Relaxed structures: amorphous B64C31N5 at 2.525 g/cm³

A learned potential made each cell by melting and quenching, and DFT then relaxed it at 0 K.

A cell of the glass, at a fixed density (B63C31N5), relaxed in r2SCAN+rVV10:
99
Lattice="9.0401 0 0 0 9.0401 0 0 0 9.0401" pbc="T T T"
B 1.315 5.396 0.003
B 6.75 8.112 0.321
N 8.155 8.637 0.276
B 5.281 0.239 0.373
B 0.309 2.946 0.36
B 0.227 7.746 0.407
B 5.583 5.466 0.518
C 7.992 2.175 0.577
B 4.595 2.999 0.557
C 5.894 3.938 0.782
B 3.741 5.946 0.868
B 2.247 1.157 0.967
C 2.431 5.058 1.035
C 1.485 2.488 1.21
C 6.502 6.818 1.237
B 2.723 3.484 1.333
C 3.59 7.418 1.458
B 4.21 8.835 1.64
N 0.777 7.6 1.782
B 4.997 6.546 1.925
B 7.856 1.555 2.001
C 3.319 0.999 2.122
B 5.593 2.987 2.105
B 3.893 2.504 2.156
B 5.685 0.385 2.311
B 2.239 7.452 2.268
C 7.485 6.416 2.351
B 9.024 6.492 2.438
C 6.412 1.689 2.535
B 2.099 4.997 2.57
B 1.116 2.052 2.722
B 0.75 8.737 2.797
C 9 1.005 2.899
B 5.696 4.4 3.102
N 0.902 5.566 3.144
B 2.947 3.626 3.18
B 6.27 7.141 3.281
B 2.999 0.364 3.502
B 4.601 3.251 3.536
B 6.939 5.48 3.476
B 5.146 5.925 3.55
C 2.065 8.19 3.572
C 1.923 2.718 3.936
B 5.95 1.254 4.002
B 3.886 4.817 3.996
B 6.007 8.494 4.275
B 8.55 1.041 4.452
B 0.525 5.486 4.603
B 4.304 0.581 4.656
C 7.93 5.361 4.748
N 7.067 0.543 4.808
B 8.097 3.914 4.798
B 2.872 1.663 4.855
B 4.677 2.218 4.864
B 1.295 7.899 4.882
B 0.968 3.442 4.956
C 8.602 2.6 5.136
C 0.443 0.087 5.318
C 3.305 4.667 5.52
B 4.397 5.829 5.466
C 4.877 8.482 5.554
B 1.952 0.57 5.755
B 1.771 4.918 5.826
C 1.186 6.551 5.854
B 7.166 5.772 6.031
C 3.999 7.313 5.955
C 5.708 5.334 6.215
B 6.997 0.483 6.286
N 5.06 2.72 6.306
B 3.666 3.393 6.323
B 2.505 7.599 6.329
B 8.065 2.503 6.624
B 5.974 3.872 6.603
C 0.371 0.298 6.707
C 5.632 0.033 6.784
C 8.222 1.049 7.173
B 0.291 6.66 7.16
B 1.776 0.046 7.314
B 5.217 1.541 7.266
B 1.511 3.93 7.327
C 7.883 6.205 7.321
C 7.208 3.523 7.458
C 2.779 3.039 7.586
B 3.874 7.05 7.624
B 5.371 5.885 7.671
B 8.191 4.7 7.767
B 5.564 8.06 8.02
B 2.315 7.685 8.142
B 3.278 1.666 8.214
C 4.096 5.559 8.424
B 6.691 6.665 8.358
C 0.428 4.215 8.478
C 1.047 6.844 8.51
B 3.413 4.132 8.621
C 2.519 0.319 8.703
B 8.125 0.931 8.716
C 4.865 1.65 8.724
B 6.965 3.154 8.978
B 3.782 8.261 9.031

A cell of the glass, at a fixed density (B65C31N5), relaxed in r2SCAN+rVV10:
101
Lattice="9.0978 0 0 0 9.0978 0 0 0 9.0978" pbc="T T T"
B 0.296 8.77 0.008
C 7.861 2.244 0.108
B 1.844 4.953 0.08
B 9.079 1.299 0.487
B 1.489 2.163 0.492
B 3.569 6.737 0.543
C 4.362 8.027 0.618
B 6.38 1.678 0.681
B 6.656 4.812 0.861
B 3.108 9.037 0.893
B 5.329 3.079 1.021
B 1.556 8.157 1.115
C 2.929 5.368 1.186
B 7.15 3.084 1.401
B 2.849 1.632 1.537
B 1.844 6.534 1.509
B 0.132 0.08 1.726
C 6.323 0.391 1.793
B 5.172 8.43 1.815
B 0.926 1.638 1.985
C 4.006 2.826 1.956
B 3.106 4.132 2.143
B 7.684 8.61 2.225
B 6.908 5.711 2.294
B 1.92 0.255 2.391
C 7.767 3.049 2.832
C 1.107 6.449 2.865
C 7.503 7.181 2.859
B 0.131 2.583 3.08
B 8.646 6.093 3.071
N 2.17 4.16 3.211
C 6.351 0.816 3.272
C 4.828 7.807 3.257
B 7.632 4.503 3.389
B 6.046 6.808 3.434
B 4.269 3.023 3.503
B 1.708 7.802 3.457
B 6.017 5.072 3.741
B 2.011 5.503 3.66
B 7.188 1.953 3.805
B 3.452 7.364 3.856
N 4.85 4.244 3.981
B 5.482 8.976 4.094
B 2.21 0.023 4.156
B 2.091 3.058 4.163
N 3.285 2.395 4.429
C 0.637 2.8 4.529
C 8.575 5.293 4.484
B 7.869 6.827 4.585
C 3.064 6.097 4.723
B 0.877 8.369 4.935
C 6.338 6.214 4.973
B 3.254 1.128 5.142
B 0.302 4.178 5.11
B 7.146 4.872 5.101
B 4.136 4.951 5.054
C 7.577 1.651 5.319
C 8.432 8.117 5.316
B 7.322 0.12 5.392
B 4.513 0.203 5.565
B 0.029 1.873 5.582
C 5.893 8.603 5.804
B 1.771 0.448 5.911
B 2.037 6.504 5.859
B 5.999 7.081 6.139
N 6.932 3.99 6.395
N 4.361 4.623 6.419
C 1.541 7.915 6.416
B 7.041 2.462 6.475
C 0.485 4.364 6.595
B 9.058 7.89 6.727
B 3.872 1.161 6.84
C 0.933 1.568 6.841
C 1.525 5.422 6.888
B 5.537 4.189 7.138
C 4.874 9.057 7.128
B 8.156 4.479 7.238
B 3.209 5.131 7.229
B 1.016 3.085 7.293
B 6.352 0.252 7.684
C 6.169 6.901 7.735
B 2.147 7.402 7.917
B 6.7 1.806 8.014
C 3.652 2.21 7.958
B 2.657 3.493 7.989
C 3.556 6.586 8.026
C 7.06 7.997 7.998
B 4.714 7.677 8.096
C 1.257 6.088 8.249
B 1.099 1 8.3
C 8.446 7.777 8.253
B 5.162 2.652 8.448
B 6.405 5.516 8.389
B 8.881 6.301 8.478
C 7.934 5.091 8.683
C 1.979 8.769 8.748
B 2.777 1.249 8.91
C 1.21 3.538 8.948
B 5.233 4.387 8.865
B 3.74 5.162 8.884
B 8.588 3.647 8.986

A cell of the glass, at a fixed density (B63C31N5), relaxed in r2SCAN+rVV10:
99
Lattice="9.0401 0 0 0 9.0401 0 0 0 9.0401" pbc="T T T"
C 6.115 2.521 0.223
B 5.291 8.51 0.41
B 6.042 5.741 0.599
B 0.411 1.139 0.815
N 0.323 8.689 0.777
B 6.893 3.7 0.883
B 1.372 4.485 0.945
B 7.846 8.566 1.008
C 3.52 2.466 1.162
B 2.45 7.033 1.19
B 5.036 2.023 1.34
B 3.457 5.394 1.269
B 0.896 6.009 1.524
B 2.963 3.847 1.795
B 1.036 7.761 1.789
B 4.707 0.161 1.938
B 2.604 1.486 1.89
C 1.02 1.812 2.04
B 5.01 7.543 1.964
B 5.989 6.254 2.174
C 3.636 6.763 2.233
B 1.318 3.386 2.305
N 7.112 3.497 2.279
C 7.466 8.414 2.459
C 3.238 0.338 2.627
C 0.219 6.62 2.678
C 5.443 1.443 2.768
B 7.818 6.944 2.886
B 2.481 8.07 2.932
B 6.027 8.503 3.029
B 6.57 2.429 3.177
C 0.473 1.14 3.298
B 7.557 4.469 3.268
C 6.781 5.814 3.401
B 0.781 7.924 3.447
B 8.447 0.095 3.512
B 2.247 3.908 3.65
B 4.197 1.015 3.654
B 3.492 6.337 3.714
B 0.656 3.177 3.987
N 2.474 5.31 4.209
C 8.288 3.739 4.377
B 1.44 1.414 4.507
C 1.898 7.721 4.493
C 6.228 8.271 4.62
C 7.015 2.836 4.651
B 5.669 5.411 4.659
B 1.405 6.223 4.68
B 6.98 6.819 4.694
C 2.018 2.812 4.768
C 4.427 6.337 4.946
B 7.832 8.456 4.934
N 4.268 0.819 5.079
B 5.818 3.835 5.244
B 1.53 8.944 5.38
B 5.59 0.384 5.47
B 3.237 5.694 5.626
B 5.444 7.243 5.637
B 8.692 4.357 5.71
C 0.372 5.727 5.707
B 8.264 6.773 5.758
B 7.147 2.313 6.099
B 2.702 2.983 6.133
B 3.643 1.508 6.213
B 4.64 3.442 6.437
B 6.793 6.069 6.443
C 8.312 8.371 6.402
C 6.292 1.077 6.672
C 0.592 8.97 6.705
B 3.241 4.407 6.849
C 8.047 3.423 6.881
C 2.616 5.93 7.006
B 1.047 5.972 7.086
C 5.977 7.292 7.179
B 5.041 1.76 7.302
B 7.22 4.677 7.412
B 7.852 7.211 7.379
B 6.866 8.763 7.405
B 2.313 1.802 7.506
B 0.786 1.055 7.645
C 3.659 0.954 7.712
B 2.264 3.517 7.839
B 8.918 3.071 8.094
B 4.333 4.27 8.123
C 5.104 2.989 8.199
B 3.291 6.593 8.195
C 0.152 6.76 8.159
C 0.951 4.087 8.531
B 5.096 7.053 8.468
B 1.017 8.056 8.469
N 8.718 1.693 8.646
B 3.797 8.697 8.583
B 3.489 2.37 8.676
B 7.171 1.363 8.827
B 8.992 5.371 8.918
C 2.561 7.84 8.875
C 7.311 4.963 9
C 4.464 5.576 9.003
C 6.81 8.928 9.034

A cell of the glass, at a fixed density (B65C31N5), relaxed in r2SCAN+rVV10:
101
Lattice="9.0978 0 0 0 9.0978 0 0 0 9.0978" pbc="T T T"
B 6.038 7.436 0.054
B 4.019 8.79 0.246
B 5.973 4.463 0.595
B 4.418 3.28 0.656
B 6.426 0.965 0.826
B 1.501 2.254 0.763
B 8.918 3.015 0.803
N 1.671 5.431 0.902
B 8.941 8.854 0.913
B 4.302 5.039 0.993
B 6.006 2.736 1.098
B 3.072 6.177 1.083
C 3.19 7.798 1.195
C 4.942 0.547 1.332
B 1.357 3.991 1.336
N 8.349 5.901 1.27
C 7.736 0.535 1.555
C 5.949 7.115 1.573
B 9.062 1.598 1.73
B 8.222 4.383 1.75
B 4.66 8.133 1.814
B 4.531 1.988 1.926
C 6.725 3.893 1.861
B 0.698 6.29 1.912
B 2.002 8.481 1.941
C 0.59 7.879 1.969
B 2.787 2.656 2.08
B 7.275 6.559 2.127
B 1.606 1.294 2.328
C 3.835 5.449 2.37
B 5.255 5.992 2.511
C 7.553 0.28 2.932
B 4.964 0.431 3.033
B 0.282 3.91 2.998
B 1.945 3.934 3.012
B 0.299 2.248 3.315
B 6.348 3.985 3.428
B 8.929 8.171 3.356
B 2.242 0.163 3.606
B 3.944 1.812 3.598
B 3.071 5.09 3.593
B 1.118 5.464 3.587
C 6.367 0.32 3.671
B 2.048 2.272 3.716
B 8.365 4.924 3.724
C 7.395 6.158 3.67
B 8.819 0.758 3.796
C 5.995 5.528 3.839
C 3.733 0.096 3.981
C 7.917 7.366 4.425
C 0.901 8.849 4.41
B 6.665 2.923 4.713
B 8.301 2.034 4.853
B 0.25 7.319 4.925
B 6.707 1.141 5.038
B 8.175 3.825 5.048
C 3.6 5.332 5.028
B 6.768 8.42 4.978
B 4.29 2.382 5.139
B 5.092 5.736 5.097
C 1.853 2.613 5.24
C 1.169 6.113 5.151
B 4.111 8.288 5.214
B 2.65 6.483 5.502
C 5.495 7.746 5.528
C 5.678 2.237 5.748
B 0.931 0.151 5.925
B 0.41 2.744 5.925
C 3.027 2.83 5.937
B 3.016 4.47 6.21
C 8.949 1.253 6.306
C 5.604 6.465 6.349
C 3.09 7.689 6.322
B 7.513 0.328 6.39
B 0.902 5.096 6.356
C 8.808 4.105 6.464
C 2.039 8.626 6.905
B 4.566 7.587 6.976
B 5.562 2.01 7.293
C 2.191 4.687 7.45
B 6.492 6.038 7.468
B 2.73 3.08 7.61
B 7.917 3.852 7.725
B 7.732 8.491 7.737
B 2.561 0.697 7.831
B 0.884 8.05 7.84
B 0.16 1.531 7.946
B 6.133 0.517 8.008
B 4.205 1.121 8.102
C 6.609 4.649 8.179
N 0.597 6.643 8.205
C 1.703 1.877 8.331
C 4.187 2.737 8.255
B 5.678 3.371 8.317
N 7.272 7.108 8.309
C 5.063 8.308 8.294
N 8.211 2.602 8.532
B 1.616 5.627 8.509
C 9.009 9.069 8.478
B 6.777 2.036 8.69
B 8.459 6.473 8.979

A cell of the glass, at a fixed density (B63C31N5), relaxed in r2SCAN+rVV10:
99
Lattice="9.0401 0 0 0 9.0401 0 0 0 9.0401" pbc="T T T"
B 1.425 5.082 0.029
B 6.679 4.977 0.221
B 5.726 7.339 0.181
B 0.933 0.812 0.348
C 4.516 0.843 0.329
C 1.997 1.94 0.257
B 6.899 2.632 0.312
C 7.835 3.83 0.457
C 7.101 6.658 0.514
B 2.434 7.532 0.796
B 0.514 7.329 0.934
B 4.531 4.517 1.044
B 4.909 2.009 1.141
C 1.27 8.627 1.221
B 2.528 2.76 1.423
C 1.589 6.029 1.371
B 4.229 7.412 1.388
B 4.174 0.043 1.586
N 6.264 2.338 1.679
C 4.046 3.158 1.661
B 7.032 5.825 1.786
B 8.3 3.906 1.893
C 5.695 5.049 2.002
B 2.873 6.592 2.338
N 1.784 3.263 2.506
N 8.217 5.244 2.531
B 0.393 6.172 2.488
B 7.297 1.798 2.639
B 5.565 3.557 2.575
B 4.652 6.245 2.641
N 8.375 2.794 2.808
B 1.193 8.723 2.784
C 3.929 0.779 2.99
B 4.137 2.399 3.185
B 0.795 2.501 3.309
C 7.311 0.666 3.602
B 0.312 7.442 3.612
B 2.135 7.564 3.602
B 2.594 0.243 3.682
C 1.025 0.975 3.845
B 2.366 3.734 3.767
B 4.923 8.969 3.818
B 8.709 0.019 3.872
C 8.03 5.08 4.042
C 5.415 3.047 4.14
C 5.055 7.383 4.076
B 8.457 3.527 4.321
B 4.633 5.887 4.337
C 6.165 0.39 4.615
C 3.787 3.142 4.591
B 0.294 5.962 4.554
C 1.034 3.376 4.674
B 6.52 1.914 4.77
B 6.7 5.646 4.787
B 1.587 4.862 4.882
B 3.372 4.876 4.907
B 6.284 7.921 4.879
C 2.621 8.156 4.983
B 2.181 0.901 5.232
B 5.23 4.36 5.152
B 8.688 7.327 5.414
B 3.982 7.509 5.389
C 7.717 2.705 5.476
B 0.508 0.731 5.651
C 7.131 6.876 5.683
B 3.238 2.221 5.786
B 1.355 2.505 5.872
C 8.733 1.974 6.349
B 0.774 5.557 6.27
B 1.799 8.609 6.336
B 7.352 3.922 6.39
B 2.459 4.95 6.367
C 0.25 8.326 6.438
C 5.811 4.152 6.656
B 6.508 7.44 6.866
B 2.463 3.278 7.033
C 8.706 4.553 6.992
B 4.118 7.908 7.099
C 3.841 2.193 7.213
B 0.508 3.183 7.234
B 5.347 2.676 7.254
C 2.842 8.767 7.535
B 1.874 6.087 7.582
B 8.048 1.507 7.667
C 5.632 8.091 7.841
B 8.734 8.364 7.936
C 6.514 1.8 8.048
B 2.772 4.636 8.04
B 5.498 4.82 8.044
B 0.144 5.814 8.002
C 2.743 7.337 8.158
B 5.646 0.526 8.412
B 3.22 1.124 8.352
N 8.763 0.649 8.583
B 1.59 3.312 8.596
B 0.007 4.144 8.579
C 4.108 5.078 8.703
B 3.983 6.635 8.846
C 8.461 7.019 8.797

A cell of the glass, at a fixed density (B65C31N5), relaxed in r2SCAN+rVV10:
101
Lattice="9.0978 0 0 0 9.0978 0 0 0 9.0978" pbc="T T T"
B 2.445 5.871 0.123
C 2.948 2.731 0.203
B 8.538 0.236 0.375
B 5.723 8.674 0.447
B 5.661 4.283 0.477
C 7.193 4.694 0.468
B 8.011 3.333 0.647
B 1.465 2.599 0.696
C 2.256 9.039 0.688
N 4.641 7.862 1.014
N 5.984 0.767 1.184
B 7.357 1.284 1.194
B 4.004 2.429 1.315
B 1.019 0.564 1.376
C 2.632 5.166 1.627
C 5.058 3.586 1.733
B 7.763 5.516 1.82
B 3.429 8.759 1.79
C 8.528 0.113 1.904
B 1.266 5.201 1.98
C 7.639 2.597 2.097
B 5.603 7.023 2.073
C 1.242 2.053 2.183
B 9.079 3.254 2.206
C 7.197 6.878 2.164
N 3.827 1.262 2.292
B 3.665 4.177 2.314
B 5.213 0.773 2.481
C 9.059 4.825 2.515
B 6.225 3.102 2.691
C 8.127 7.996 2.723
B 8.891 1.47 2.796
B 2.797 6.137 2.968
B 3.285 7.769 3.175
B 2.601 1.853 3.26
B 4.556 6.414 3.276
C 5.68 9.041 3.642
B 1.781 7.308 3.717
B 0.309 7.982 3.737
C 3.21 3.424 3.791
B 7.013 8.316 3.754
B 0.4 4.947 4.066
B 0.528 0.641 4.249
C 5.98 2.876 4.172
B 3.52 5.023 4.191
B 4.612 8.04 4.168
B 1.958 5.691 4.514
C 2.218 0.894 4.691
B 8.509 2.055 4.657
B 4.486 2.987 4.698
C 4.932 5.494 4.694
B 1.877 3.972 4.759
B 2.885 8.444 4.76
B 5.964 4.323 4.906
C 6.916 1.93 4.952
B 0.62 6.594 4.988
B 6.333 0.459 5.06
B 0.093 3.601 5.051
C 5.227 6.846 5.277
C 7.392 8.282 5.313
B 8.91 8.369 5.425
B 8.583 5.43 5.491
B 6.716 6.989 5.614
B 0.79 1.184 5.787
B 4.4 8.025 5.932
N 5.274 0.288 6.239
C 2.809 7.554 6.179
B 2.347 1.54 6.278
C 4.261 2.93 6.271
B 7.142 2.505 6.361
B 1.249 2.92 6.379
C 6.655 4.089 6.351
B 1.804 6.314 6.438
B 2.825 3.469 6.642
B 4.372 1.392 6.675
B 7.226 5.611 6.714
C 0.556 8.985 6.7
B 8.346 4.368 6.811
B 5.294 3.841 7.058
B 1.596 7.924 7.192
B 6.389 0.251 7.304
C 3.221 0.799 7.458
C 7.374 1.457 7.464
B 3.243 8.327 7.497
C 0.504 3.765 7.629
B 8.581 0.326 7.683
B 1.808 4.89 7.673
B 6.12 6.675 7.805
N 4.92 6.092 8.241
C 4.726 4.617 8.317
B 1.11 6.601 8.26
C 6.525 8.123 8.295
B 3.208 4.139 8.439
B 7.737 5.613 8.395
C 8.683 6.841 8.544
C 8.026 8.08 8.554
B 2.785 1.2 8.849
B 8.215 1.737 8.754
B 2.354 7.723 8.839
C 0.237 3 8.919
B 3.964 7.009 8.942
